Relaxed structures from a DFT study of CH3NCH adsorbed on Si-terminated NbSi2(10-12)

They can include metastable forms and reference structures, such as a clean host or a free molecule. Learned potentials proposed many of the starting structures, and made any amorphous part.

A slab (C2H4NNb27Si60), relaxed in rev-vdW-DF2 with the first 45 atoms held:
94
Lattice="14.3393 0 0 -4.658 10.7008 0 0 0 25" pbc="T T F"
Si 10.837 1.617 6
Si 6.56 2.243 6.037
Si -0.275 5.184 6
Si 9.787 5.81 6.037
Si 2.952 8.751 6
Si -1.325 9.377 6.037
Si 13.782 0.504 6.487
Si 2.67 4.071 6.487
Si 5.897 7.638 6.487
Nb 8.364 0.541 6.881
Si 4.105 1.081 6.863
Nb 11.592 4.108 6.881
Si 7.332 4.648 6.863
Nb 0.479 7.674 6.881
Si 10.559 8.215 6.863
Nb 0.284 2.986 7.313
Nb 3.511 6.553 7.313
Nb 6.738 10.12 7.313
Nb 1.702 0.082 7.744
Nb 4.929 3.648 7.744
Nb 8.156 7.215 7.744
Si 9.119 3.031 7.763
Si -1.993 6.598 7.763
Si 1.234 10.165 7.763
Si 12.238 1.901 8.138
Si 1.126 5.468 8.138
Si 4.353 9.035 8.138
Si 6.803 2.023 8.588
Si 2.526 2.649 8.626
Si 10.03 5.59 8.588
Si 5.753 6.216 8.626
Si -1.082 9.157 8.588
Si 8.981 9.783 8.626
Si 9.748 0.911 9.076
Si -1.364 4.478 9.076
Si 1.863 8.045 9.076
Nb 4.331 0.947 9.47
Si 0.071 1.487 9.451
Nb 7.558 4.514 9.47
Si 3.298 5.054 9.451
Nb 10.785 8.081 9.47
Si 6.525 8.621 9.451
Nb 10.589 3.393 9.901
Nb -0.523 6.96 9.901
Nb 2.704 10.526 9.901
Nb 12.006 0.491 10.31
Si 5.104 3.43 10.315
Nb 0.896 4.058 10.305
Si 8.312 6.991 10.32
Nb 4.123 7.621 10.296
Si -2.809 10.554 10.322
Si 8.222 2.296 10.713
Si 11.448 5.87 10.708
Si 0.332 9.436 10.72
Si 12.834 3.073 11.182
Si 5.96 5.995 11.243
Si 1.721 6.623 11.165
Si 9.18 9.56 11.236
Si 4.958 10.204 11.185
Si 2.733 2.428 11.261
Si 8.939 4.898 11.709
Si -2.178 8.469 11.72
Si 5.666 1.308 11.766
Nb 0.303 1.383 12.035
Nb 3.531 4.953 12.024
Nb 6.766 8.513 12.043
Si 10.47 1.888 12.217
Si -0.657 5.449 12.209
Si 2.617 8.99 12.155
Nb 6.604 3.768 12.401
Nb 9.819 7.333 12.4
Nb 3.323 0.208 12.483
Nb 7.96 0.886 12.864
Si 1.15 3.813 12.932
Nb 11.192 4.458 12.869
Si 4.405 7.346 12.928
Nb 0.097 8.011 12.855
Si 12.289 0.22 12.951
Si 4.282 2.78 13.231
Si 7.414 6.2 13.21
Si -3.75 9.753 13.223
Si 12.786 2.586 13.577
Si 8.93 3.274 13.584
Si 1.76 6.216 13.572
Si -2.173 6.852 13.609
Si 4.907 9.731 13.583
Si 1.037 10.379 13.688
C 3.597 1.542 14.413
N 4.229 0.33 14.647
H 2.728 1.749 15.048
H -0.496 9.242 15.774
C -0.869 10.274 15.834
H -1.969 10.248 15.881
H 4.19 0.06 16.737

A slab (C2H4NNb27Si60), relaxed in rev-vdW-DF2 with the first 45 atoms held:
94
Lattice="14.3393 0 0 -4.658 10.7008 0 0 0 25" pbc="T T F"
Si 10.837 1.617 6
Si 6.56 2.243 6.037
Si -0.275 5.184 6
Si 9.787 5.81 6.037
Si 2.952 8.751 6
Si -1.325 9.377 6.037
Si 13.782 0.504 6.487
Si 2.67 4.071 6.487
Si 5.897 7.638 6.487
Nb 8.364 0.541 6.881
Si 4.105 1.081 6.863
Nb 11.592 4.108 6.881
Si 7.332 4.648 6.863
Nb 0.479 7.674 6.881
Si 10.559 8.215 6.863
Nb 0.284 2.986 7.313
Nb 3.511 6.553 7.313
Nb 6.738 10.12 7.313
Nb 1.702 0.082 7.744
Nb 4.929 3.648 7.744
Nb 8.156 7.215 7.744
Si 9.119 3.031 7.763
Si -1.993 6.598 7.763
Si 1.234 10.165 7.763
Si 12.238 1.901 8.138
Si 1.126 5.468 8.138
Si 4.353 9.035 8.138
Si 6.803 2.023 8.588
Si 2.526 2.649 8.626
Si 10.03 5.59 8.588
Si 5.753 6.216 8.626
Si -1.082 9.157 8.588
Si 8.981 9.783 8.626
Si 9.748 0.911 9.076
Si -1.364 4.478 9.076
Si 1.863 8.045 9.076
Nb 4.331 0.947 9.47
Si 0.071 1.487 9.451
Nb 7.558 4.514 9.47
Si 3.298 5.054 9.451
Nb 10.785 8.081 9.47
Si 6.525 8.621 9.451
Nb 10.589 3.393 9.901
Nb -0.523 6.96 9.901
Nb 2.704 10.526 9.901
Nb 12.009 0.482 10.319
Si 5.088 3.417 10.343
Nb 0.888 4.056 10.314
Si 8.303 6.979 10.319
Nb 4.119 7.618 10.311
Si -2.807 10.562 10.328
Si 8.206 2.296 10.709
Si 11.432 5.908 10.676
Si 0.328 9.439 10.713
Si 12.84 3.105 11.224
Si 5.959 5.97 11.239
Si 1.724 6.626 11.178
Si 9.208 9.542 11.194
Si 4.96 10.2 11.204
Si 2.718 2.424 11.263
Si 5.701 1.321 11.719
Si 8.914 4.896 11.742
Si -2.184 8.466 11.702
Nb 3.536 4.936 12.038
Nb 6.749 8.481 12.025
Nb 0.274 1.381 12.075
Si 10.443 1.865 12.106
Si -0.669 5.463 12.184
Si 2.565 9.011 12.2
Nb 3.343 0.199 12.413
Nb 9.796 7.34 12.398
Nb 6.599 3.768 12.461
Nb 11.179 4.478 12.819
Nb 7.956 0.834 12.852
Nb 0.069 8.001 12.86
Si 1.167 3.78 12.955
Si 4.397 7.289 12.954
Si 7.746 10.687 12.966
Si 4.203 2.631 13.218
Si 7.37 6.208 13.227
Si -3.715 9.76 13.218
Si 12.46 2.267 13.549
Si 8.975 3.092 13.615
Si 1.68 6.143 13.569
Si -2.208 6.884 13.587
Si 4.811 9.602 13.583
Si 1.014 10.404 13.59
C 11.675 3.385 14.789
N 10.279 3.704 14.78
H 12.226 3.882 15.594
H 8.846 4.976 15.678
C 9.832 4.549 15.909
H 10.545 5.372 16.072
H 9.756 3.932 16.817

A slab (C2H4NNb27Si60), relaxed in rev-vdW-DF2 with the first 45 atoms held:
94
Lattice="14.3393 0 0 -4.658 10.7008 0 0 0 25" pbc="T T F"
Si 10.837 1.617 6
Si 6.56 2.243 6.037
Si -0.275 5.184 6
Si 9.787 5.81 6.037
Si 2.952 8.751 6
Si -1.325 9.377 6.037
Si 13.782 0.504 6.487
Si 2.67 4.071 6.487
Si 5.897 7.638 6.487
Nb 8.364 0.541 6.881
Si 4.105 1.081 6.863
Nb 11.592 4.108 6.881
Si 7.332 4.648 6.863
Nb 0.479 7.674 6.881
Si 10.559 8.215 6.863
Nb 0.284 2.986 7.313
Nb 3.511 6.553 7.313
Nb 6.738 10.12 7.313
Nb 1.702 0.082 7.744
Nb 4.929 3.648 7.744
Nb 8.156 7.215 7.744
Si 9.119 3.031 7.763
Si -1.993 6.598 7.763
Si 1.234 10.165 7.763
Si 12.238 1.901 8.138
Si 1.126 5.468 8.138
Si 4.353 9.035 8.138
Si 6.803 2.023 8.588
Si 2.526 2.649 8.626
Si 10.03 5.59 8.588
Si 5.753 6.216 8.626
Si -1.082 9.157 8.588
Si 8.981 9.783 8.626
Si 9.748 0.911 9.076
Si -1.364 4.478 9.076
Si 1.863 8.045 9.076
Nb 4.331 0.947 9.47
Si 0.071 1.487 9.451
Nb 7.558 4.514 9.47
Si 3.298 5.054 9.451
Nb 10.785 8.081 9.47
Si 6.525 8.621 9.451
Nb 10.589 3.393 9.901
Nb -0.523 6.96 9.901
Nb 2.704 10.526 9.901
Nb 11.993 0.495 10.313
Si 5.112 3.429 10.319
Nb 0.894 4.054 10.341
Si 8.311 6.992 10.315
Nb 4.125 7.631 10.302
Si -2.802 10.562 10.339
Si 8.212 2.305 10.714
Si 11.452 5.869 10.711
Si 0.344 9.435 10.707
Si 2.761 2.425 11.148
Si 12.846 3.087 11.198
Si 5.977 5.996 11.235
Si 1.707 6.628 11.166
Si 9.189 9.572 11.222
Si 4.952 10.2 11.172
Si 8.918 4.897 11.717
Si -2.176 8.476 11.696
Si 5.651 1.329 11.774
Nb 3.553 5.003 11.999
Nb 6.755 8.511 12.046
Nb 0.347 1.394 12.078
Si 10.467 1.901 12.199
Si 2.581 9.051 12.199
Si -0.66 5.439 12.268
Nb 6.58 3.762 12.433
Nb 9.801 7.337 12.39
Nb 3.284 0.236 12.481
Nb 7.945 0.89 12.869
Nb 11.18 4.452 12.865
Si 4.382 7.428 12.931
Nb 0.077 8.035 12.87
Si 12.325 0.175 12.957
Si 1.337 3.973 12.979
Si 4.129 2.793 13.173
Si 7.396 6.2 13.224
Si -3.77 9.705 13.24
Si 12.688 2.507 13.573
Si 8.916 3.282 13.591
Si 1.988 6.481 13.584
Si -2.2 6.875 13.601
Si 4.965 9.805 13.576
Si 1.043 10.392 13.6
C 1.493 2.312 13.912
N 2.88 1.824 14.144
H 0.936 2.293 14.86
C 3.134 1.488 15.559
H 4.173 1.152 15.684
H 2.462 0.672 15.871
H 2.956 2.369 16.199

A slab (C2H4NNb27Si60), relaxed in rev-vdW-DF2 with the first 45 atoms held:
94
Lattice="14.3393 0 0 -4.658 10.7008 0 0 0 25" pbc="T T F"
Si 10.837 1.617 6
Si 6.56 2.243 6.037
Si -0.275 5.184 6
Si 9.787 5.81 6.037
Si 2.952 8.751 6
Si -1.325 9.377 6.037
Si 13.782 0.504 6.487
Si 2.67 4.071 6.487
Si 5.897 7.638 6.487
Nb 8.364 0.541 6.881
Si 4.105 1.081 6.863
Nb 11.592 4.108 6.881
Si 7.332 4.648 6.863
Nb 0.479 7.674 6.881
Si 10.559 8.215 6.863
Nb 0.284 2.986 7.313
Nb 3.511 6.553 7.313
Nb 6.738 10.12 7.313
Nb 1.702 0.082 7.744
Nb 4.929 3.648 7.744
Nb 8.156 7.215 7.744
Si 9.119 3.031 7.763
Si -1.993 6.598 7.763
Si 1.234 10.165 7.763
Si 12.238 1.901 8.138
Si 1.126 5.468 8.138
Si 4.353 9.035 8.138
Si 6.803 2.023 8.588
Si 2.526 2.649 8.626
Si 10.03 5.59 8.588
Si 5.753 6.216 8.626
Si -1.082 9.157 8.588
Si 8.981 9.783 8.626
Si 9.748 0.911 9.076
Si -1.364 4.478 9.076
Si 1.863 8.045 9.076
Nb 4.331 0.947 9.47
Si 0.071 1.487 9.451
Nb 7.558 4.514 9.47
Si 3.298 5.054 9.451
Nb 10.785 8.081 9.47
Si 6.525 8.621 9.451
Nb 10.589 3.393 9.901
Nb -0.523 6.96 9.901
Nb 2.704 10.526 9.901
Nb 12.004 0.487 10.312
Si 5.085 3.429 10.329
Si 8.314 6.985 10.342
Nb 4.118 7.624 10.313
Si -2.812 10.539 10.323
Nb 0.902 4.056 10.364
Si 8.214 2.304 10.713
Si 11.408 5.863 10.7
Si 0.318 9.47 10.675
Si 2.789 2.398 11.141
Si 12.857 3.081 11.219
Si 1.739 6.691 11.213
Si 9.188 9.537 11.238
Si 4.952 10.193 11.176
Si 5.95 5.992 11.261
Si 5.708 1.325 11.694
Si 8.919 4.888 11.717
Si -2.187 8.45 11.747
Nb 0.298 1.345 12.03
Nb 6.764 8.502 12.037
Nb 3.506 4.947 12.065
Si -0.774 5.452 12.069
Si 10.452 1.875 12.199
Si 2.57 9.029 12.197
Nb 3.339 0.211 12.401
Nb 6.563 3.766 12.418
Nb 9.826 7.332 12.459
Nb 11.162 4.407 12.848
Nb 0.077 8.051 12.833
Nb 7.956 0.868 12.86
Si 12.294 0.146 12.955
Si 4.403 7.34 12.954
Si 1.575 3.342 13.102
Si 4.172 2.621 13.242
Si 7.433 6.197 13.223
Si -3.735 9.766 13.228
Si 1.204 5.678 13.383
Si 12.67 2.455 13.584
Si 8.888 3.264 13.582
Si 4.918 9.717 13.566
Si 1.02 10.451 13.578
Si -2.18 6.657 13.706
N 0.601 6.806 14.703
C -0.766 7.223 14.783
H 2.531 7.139 15.483
H -0.952 7.9 15.624
C 1.484 7.242 15.801
H 1.29 8.297 16.047
H 1.31 6.617 16.69

A slab (C2H4NNb27Si60), relaxed in rev-vdW-DF2 with the first 45 atoms held:
94
Lattice="14.3393 0 0 -4.658 10.7008 0 0 0 25" pbc="T T F"
Si 10.837 1.617 6
Si 6.56 2.243 6.037
Si -0.275 5.184 6
Si 9.787 5.81 6.037
Si 2.952 8.751 6
Si -1.325 9.377 6.037
Si 13.782 0.504 6.487
Si 2.67 4.071 6.487
Si 5.897 7.638 6.487
Nb 8.364 0.541 6.881
Si 4.105 1.081 6.863
Nb 11.592 4.108 6.881
Si 7.332 4.648 6.863
Nb 0.479 7.674 6.881
Si 10.559 8.215 6.863
Nb 0.284 2.986 7.313
Nb 3.511 6.553 7.313
Nb 6.738 10.12 7.313
Nb 1.702 0.082 7.744
Nb 4.929 3.648 7.744
Nb 8.156 7.215 7.744
Si 9.119 3.031 7.763
Si -1.993 6.598 7.763
Si 1.234 10.165 7.763
Si 12.238 1.901 8.138
Si 1.126 5.468 8.138
Si 4.353 9.035 8.138
Si 6.803 2.023 8.588
Si 2.526 2.649 8.626
Si 10.03 5.59 8.588
Si 5.753 6.216 8.626
Si -1.082 9.157 8.588
Si 8.981 9.783 8.626
Si 9.748 0.911 9.076
Si -1.364 4.478 9.076
Si 1.863 8.045 9.076
Nb 4.331 0.947 9.47
Si 0.071 1.487 9.451
Nb 7.558 4.514 9.47
Si 3.298 5.054 9.451
Nb 10.785 8.081 9.47
Si 6.525 8.621 9.451
Nb 10.589 3.393 9.901
Nb -0.523 6.96 9.901
Nb 2.704 10.526 9.901
Nb 12.007 0.483 10.331
Si 5.09 3.426 10.321
Nb 0.891 4.053 10.308
Si 8.307 6.987 10.314
Nb 4.117 7.622 10.302
Si -2.784 10.561 10.369
Si 8.218 2.302 10.708
Si 11.454 5.865 10.704
Si 0.339 9.428 10.716
Si 9.248 9.568 11.138
Si 2.733 2.436 11.243
Si 12.838 3.059 11.188
Si 1.716 6.63 11.172
Si 4.956 10.183 11.165
Si 5.95 6 11.251
Si 5.691 1.286 11.725
Si 8.93 4.879 11.705
Si -2.173 8.428 11.674
Nb 3.537 4.959 12.038
Nb 0.308 1.343 12.071
Nb 6.783 8.508 12.058
Si 10.436 1.922 12.189
Si -0.666 5.466 12.207
Si 2.586 9.02 12.198
Nb 6.582 3.766 12.406
Nb 9.797 7.312 12.393
Nb 3.313 0.208 12.577
Nb 7.967 0.883 12.861
Si 1.124 3.796 12.94
Nb 11.189 4.452 12.853
Si 4.404 7.389 12.937
Nb 0.083 8.012 12.865
Si 12.264 0.243 12.984
Si 4.257 2.696 13.169
Si 7.422 6.172 13.203
Si 9.615 9.627 13.52
Si 12.753 2.599 13.601
Si 8.915 3.291 13.605
Si 1.723 6.181 13.567
Si -2.2 6.856 13.602
Si 5.011 9.813 13.569
Si 1.096 10.386 13.616
C 1.209 0.291 14.026
N -2.172 10.536 14.367
H 0.805 1.021 14.755
C -1.913 10.204 15.749
H -0.857 9.932 15.877
H -2.549 9.353 16.055
H 2.502 0.364 16.398
